Relaxed structures: P-3m1 AgScSe2(10-12) on R-3m LaCuO2(11-20)

3 cells of AgScSe2(10-12) on 3 of LaCuO2(11-20), with [4-2-2-3] along [4-40-1]; the film is strained by +3.7% and −1.5% in the plane and −1.3% along its normal. The learned potential PET-MAD placed the film on the substrate, for up to three pairs of terminations. DFT then relaxed up to 6 Å on each side of the interface, with the rest of the substrate held and the rest of the film rigid, and the same atoms of each slab alone.

The interface (30 Ag, 30 Cu, 30 La, 60 O, 30 Sc and 60 Se atoms), relaxed in r2SCAN+rVV10:
240
Lattice="-8.4794 6.178 0 -9.6824 -6.178 0 0 0 53.76" pbc="T T F"
La -10.89 -3.089 6.555
O -16.71 -0.857 6.641
O -10.656 -0.858 6.641
O -4.602 -0.858 6.641
O -13.57 0.851 6.647
O -7.516 0.851 6.647
O -1.462 0.851 6.647
La -13.316 3.089 6.555
La -7.262 3.089 6.555
Cu -15.141 -0.001 6.706
Cu -9.087 -0.001 6.706
Cu -3.033 -0.001 6.706
O -12.233 -2.49 8.347
O -6.179 -2.49 8.347
La -12.116 -0.003 8.3
La -6.062 -0.003 8.3
La -0.008 -0.003 8.3
O -8.605 3.688 8.347
O -9.556 -3.694 8.351
Cu -7.867 -3.094 8.379
O -11.981 2.484 8.351
O -5.928 2.484 8.351
Cu -10.293 3.084 8.379
Cu -4.239 3.084 8.379
La -10.892 -3.088 10.309
La -4.838 -3.088 10.309
O -16.819 -0.662 10.279
O -10.765 -0.662 10.279
O -4.711 -0.662 10.279
Cu -15.137 0 10.275
Cu -9.083 0 10.275
Cu -3.029 0 10.275
O -13.455 0.663 10.284
O -7.401 0.663 10.284
O -1.347 0.663 10.284
La -7.263 3.09 10.309
O -9.543 -3.747 12.188
Cu -7.868 -3.089 12.188
O -12.247 -2.432 12.188
O -6.193 -2.431 12.188
La -12.108 0 12.188
La -6.054 0 12.188
La 0 0 12.188
O -11.969 2.431 12.188
O -5.915 2.431 12.188
Cu -10.294 3.089 12.188
Cu -4.24 3.089 12.188
O -8.619 3.747 12.188
La -10.895 -3.089 14.104
La -4.841 -3.089 14.104
O -16.81 -0.657 14.104
O -10.756 -0.658 14.104
O -4.702 -0.657 14.104
Cu -15.135 0 14.104
Cu -9.081 0 14.104
Cu -3.027 0 14.104
O -13.46 0.658 14.104
O -7.406 0.658 14.104
O -1.352 0.658 14.104
La -7.267 3.089 14.104
O -9.543 -3.747 16.02
Cu -7.868 -3.089 16.02
O -12.247 -2.432 16.02
O -6.193 -2.431 16.02
La -12.108 0 16.02
La -6.054 0 16.02
La 0 0 16.02
O -11.969 2.432 16.02
O -5.915 2.432 16.02
Cu -10.294 3.089 16.02
Cu -4.24 3.089 16.02
O -8.619 3.747 16.02
La -10.895 -3.089 17.936
La -4.841 -3.089 17.936
O -16.81 -0.657 17.936
O -10.756 -0.658 17.936
O -4.702 -0.657 17.936
Cu -15.135 0 17.936
Cu -9.081 0 17.936
Cu -3.027 0 17.936
O -13.46 0.658 17.936
O -7.406 0.658 17.936
O -1.352 0.658 17.936
La -7.267 3.089 17.936
O -6.276 -2.416 19.801
La -12.092 -0.017 19.816
La -6.016 -0.007 19.826
O -12.015 2.418 19.835
Cu -10.365 3.128 19.813
O -8.694 3.794 19.798
La -9.633 -6.128 19.863
O -9.637 -3.702 19.93
Cu -7.965 -3.028 19.875
O -12.284 -2.444 19.893
O -5.959 2.462 19.884
Cu -4.287 3.124 19.924
O -10.567 -0.746 21.649
O -4.55 -0.718 21.63
O -16.723 -0.7 21.743
Cu -8.864 -0.166 21.723
Cu -2.858 -0.143 21.734
La -7.435 3.021 21.701
La -4.973 -3.131 21.774
Cu -15 -0.161 21.788
O -13.355 0.586 21.823
O -7.223 0.555 21.843
La -10.998 -3.126 21.906
O -1.23 0.571 21.902
O -11.642 2.555 23.1
O -9.216 -3.827 23.2
La -11.676 0.321 23.426
Cu -7.697 -2.957 23.545
Cu -14.273 -2.684 23.488
Cu -10.095 3.305 23.545
La -5.603 0.07 23.592
La -17.825 0.159 23.647
O -6.097 2.457 23.614
O -6.081 -2.18 23.739
O -12.66 -1.852 23.73
O -8.384 3.9 23.774
Sc -7.25 3.024 25.159
Se -3.494 1.522 25.49
Se -15.509 -0.991 25.632
Ag -5.875 -3.359 25.688
Sc -12.818 -1.975 25.738
Se -10.186 -1.825 25.714
Se -7.499 0.413 25.843
Ag -2.323 -0.684 26.018
Se -12.606 0.921 26.297
Sc -9.954 0.661 26.59
Se -9.599 3.331 26.567
Ag -16.562 0.655 27.258
Se -10.6 -5.255 28.035
Se -7.355 -3.063 27.977
Se -4.33 -1.117 28.016
Sc -10.005 -2.652 28.293
Sc -3.621 1.444 28.295
Ag -11.533 2.65 28.265
Sc -6.833 -0.404 28.397
Ag -7.77 4.272 28.356
Se -12.651 -2.177 28.53
Ag -14.056 0.094 28.529
Se -6.156 2.156 28.673
Se -9.478 -0.011 28.95
Se -16.164 -0.14 30.307
Se -12.977 1.909 30.37
Se -9.74 4.003 30.37
Sc -7.11 -3.672 30.673
Sc -3.882 -1.613 30.673
Ag -11.347 -0.586 30.674
Sc -0.655 0.446 30.673
Ag -8.12 1.473 30.674
Ag -4.892 3.532 30.674
Se -9.747 -3.087 31.004
Se -6.52 -1.027 31.004
Se -3.292 1.032 31.004
Se -13.227 -1.212 32.667
Se -10 0.847 32.667
Se -6.772 2.906 32.667
Ag -11.62 -3.718 32.998
Ag -8.393 -1.659 32.998
Sc -15.863 -0.626 32.997
Ag -5.166 0.401 32.998
Sc -12.635 1.433 32.997
Sc -9.408 3.493 32.997
Se -6.793 -4.159 33.328
Se -3.566 -2.1 33.328
Se -0.338 -0.04 33.328
Se -10.274 -2.285 34.991
Se -7.046 -0.226 34.991
Se -3.819 1.834 34.991
Ag -8.667 -4.791 35.322
Ag -5.439 -2.731 35.322
Sc -12.909 -1.698 35.321
Ag -2.212 -0.672 35.322
Sc -9.681 0.361 35.321
Sc -6.454 2.42 35.321
Se -15.546 -1.113 35.653
Se -12.319 0.947 35.653
Se -9.091 3.006 35.653
Se -10.547 -5.417 37.315
Se -7.32 -3.357 37.315
Se -4.092 -1.298 37.315
Sc -9.955 -2.771 37.645
Sc -6.727 -0.711 37.645
Ag -14.192 0.315 37.646
Sc -3.5 1.348 37.645
Ag -10.964 2.374 37.646
Ag -7.737 4.434 37.646
Se -12.592 -2.185 37.977
Se -9.365 -0.126 37.977
Se -6.137 1.934 37.977
Se -16.073 -0.311 39.639
Se -12.845 1.748 39.639
Se -9.617 3.808 39.639
Sc -7.001 -3.843 39.97
Sc -3.773 -1.784 39.97
Ag -11.238 -0.757 39.97
Sc -0.546 0.275 39.97
Ag -8.011 1.302 39.97
Ag -4.783 3.361 39.97
Se -9.638 -3.257 40.301
Se -6.411 -1.198 40.301
Se -3.183 0.861 40.301
Se -13.118 -1.383 41.963
Se -9.891 0.676 41.963
Se -6.664 2.735 41.963
Ag -11.512 -3.889 42.294
Ag -8.284 -1.83 42.294
Sc -15.754 -0.797 42.294
Ag -5.057 0.23 42.294
Sc -12.526 1.262 42.294
Sc -9.299 3.322 42.294
Se -15.164 1.848 42.625
Se -11.936 3.908 42.625
Se -8.709 5.967 42.625
Se -10.158 -2.454 44.221
Se -6.931 -0.395 44.221
Se -3.703 1.665 44.221
Ag -8.626 -4.848 44.691
Ag -5.399 -2.789 44.691
Sc -12.785 -1.894 44.679
Ag -2.171 -0.729 44.691
Sc -9.557 0.165 44.679
Sc -6.33 2.224 44.679
Se -15.417 -1.332 44.914
Se -12.19 0.728 44.914
Se -8.963 2.787 44.914
Ag -14.492 0.777 46.199
Ag -11.265 2.836 46.199
Ag -8.037 4.896 46.199
Sc -9.919 -2.826 46.798
Sc -6.691 -0.767 46.798
Sc -3.464 1.293 46.798
Se -10.528 -5.437 46.941
Se -7.301 -3.378 46.941
Se -4.073 -1.318 46.941
Se -12.48 -2.373 47.257
Se -9.253 -0.314 47.257
Se -6.025 1.745 47.257

The strained slab of P-3m1 AgScSe2(10-12) alone (30 Ag, 30 Sc and 60 Se atoms), relaxed in r2SCAN+rVV10:
120
Lattice="-8.4794 6.178 0 -9.6824 -6.178 0 0 0 34.56" pbc="T T F"
Se -10.372 -2.125 6.521
Se -7.146 -0.061 6.522
Se -3.918 2 6.522
Se -15.55 -1.122 6.783
Se -12.32 0.932 6.769
Se -9.095 2.991 6.774
Sc -12.932 -1.667 6.964
Sc -9.706 0.39 6.963
Sc -6.479 2.453 6.965
Ag -8.339 -5.313 7.642
Ag -13.576 2.903 7.668
Ag -10.356 4.967 7.66
Se -10.688 -5.193 8.848
Se -7.458 -3.132 8.849
Se -4.233 -1.072 8.849
Ag -14.228 0.341 9.022
Ag -10.985 2.404 9.025
Ag -7.759 4.472 9.02
Sc -10.078 -2.586 9.099
Sc -6.851 -0.525 9.099
Sc -3.624 1.534 9.099
Se -12.711 -2.016 9.548
Se -9.485 0.042 9.547
Se -6.258 2.103 9.548
Se -16.177 -0.148 11.11
Se -12.949 1.911 11.109
Se -9.721 3.971 11.11
Sc -7.109 -3.691 11.472
Sc -3.882 -1.632 11.472
Ag -11.347 -0.605 11.472
Sc -0.655 0.428 11.472
Ag -8.119 1.454 11.472
Ag -4.892 3.514 11.472
Se -9.747 -3.105 11.803
Se -6.52 -1.046 11.803
Se -3.292 1.014 11.803
Se -13.227 -1.231 13.466
Se -10 0.828 13.466
Se -6.772 2.888 13.466
Ag -11.62 -3.737 13.796
Ag -8.393 -1.677 13.796
Sc -15.863 -0.645 13.796
Ag -5.165 0.382 13.796
Sc -12.635 1.415 13.796
Sc -9.408 3.474 13.796
Se -6.793 -4.177 14.127
Se -3.566 -2.118 14.127
Se -0.338 -0.059 14.127
Se -10.273 -2.303 15.79
Se -7.046 -0.244 15.79
Se -3.818 1.815 15.79
Ag -8.666 -4.809 16.121
Ag -5.439 -2.75 16.121
Sc -12.909 -1.717 16.12
Ag -2.212 -0.69 16.121
Sc -9.681 0.342 16.12
Sc -6.454 2.402 16.12
Se -15.546 -1.131 16.451
Se -12.319 0.928 16.451
Se -9.091 2.988 16.451
Se -10.547 -5.435 18.114
Se -7.319 -3.376 18.114
Se -4.092 -1.316 18.114
Sc -9.955 -2.789 18.444
Sc -6.727 -0.73 18.444
Ag -14.192 0.297 18.445
Sc -3.5 1.329 18.444
Ag -10.964 2.356 18.445
Ag -7.737 4.415 18.445
Se -12.592 -2.204 18.776
Se -9.365 -0.144 18.776
Se -6.137 1.915 18.776
Se -16.072 -0.329 20.438
Se -12.845 1.73 20.438
Se -9.617 3.789 20.438
Sc -7.001 -3.862 20.768
Sc -3.773 -1.802 20.768
Ag -11.238 -0.776 20.769
Sc -0.546 0.257 20.768
Ag -8.011 1.284 20.769
Ag -4.783 3.343 20.769
Se -9.638 -3.276 21.1
Se -6.411 -1.216 21.1
Se -3.183 0.843 21.1
Se -13.118 -1.402 22.762
Se -9.891 0.658 22.762
Se -6.663 2.717 22.762
Ag -11.511 -3.907 23.093
Ag -8.284 -1.848 23.093
Sc -15.754 -0.815 23.093
Ag -5.056 0.211 23.093
Sc -12.526 1.244 23.093
Sc -9.299 3.303 23.093
Se -15.164 1.83 23.424
Se -11.936 3.889 23.424
Se -8.709 5.948 23.424
Se -10.158 -2.473 25.02
Se -6.931 -0.413 25.02
Se -3.703 1.646 25.02
Ag -8.626 -4.866 25.49
Ag -5.399 -2.807 25.49
Sc -12.785 -1.913 25.478
Ag -2.171 -0.748 25.49
Sc -9.557 0.147 25.478
Sc -6.33 2.206 25.478
Se -15.417 -1.35 25.713
Se -12.19 0.709 25.713
Se -8.962 2.769 25.713
Ag -14.492 0.759 26.998
Ag -11.265 2.818 26.998
Ag -8.037 4.877 26.998
Sc -9.919 -2.845 27.597
Sc -6.691 -0.785 27.597
Sc -3.464 1.274 27.597
Se -10.528 -5.455 27.74
Se -7.301 -3.396 27.74
Se -4.073 -1.337 27.74
Se -12.48 -2.392 28.056
Se -9.253 -0.332 28.056
Se -6.025 1.727 28.056
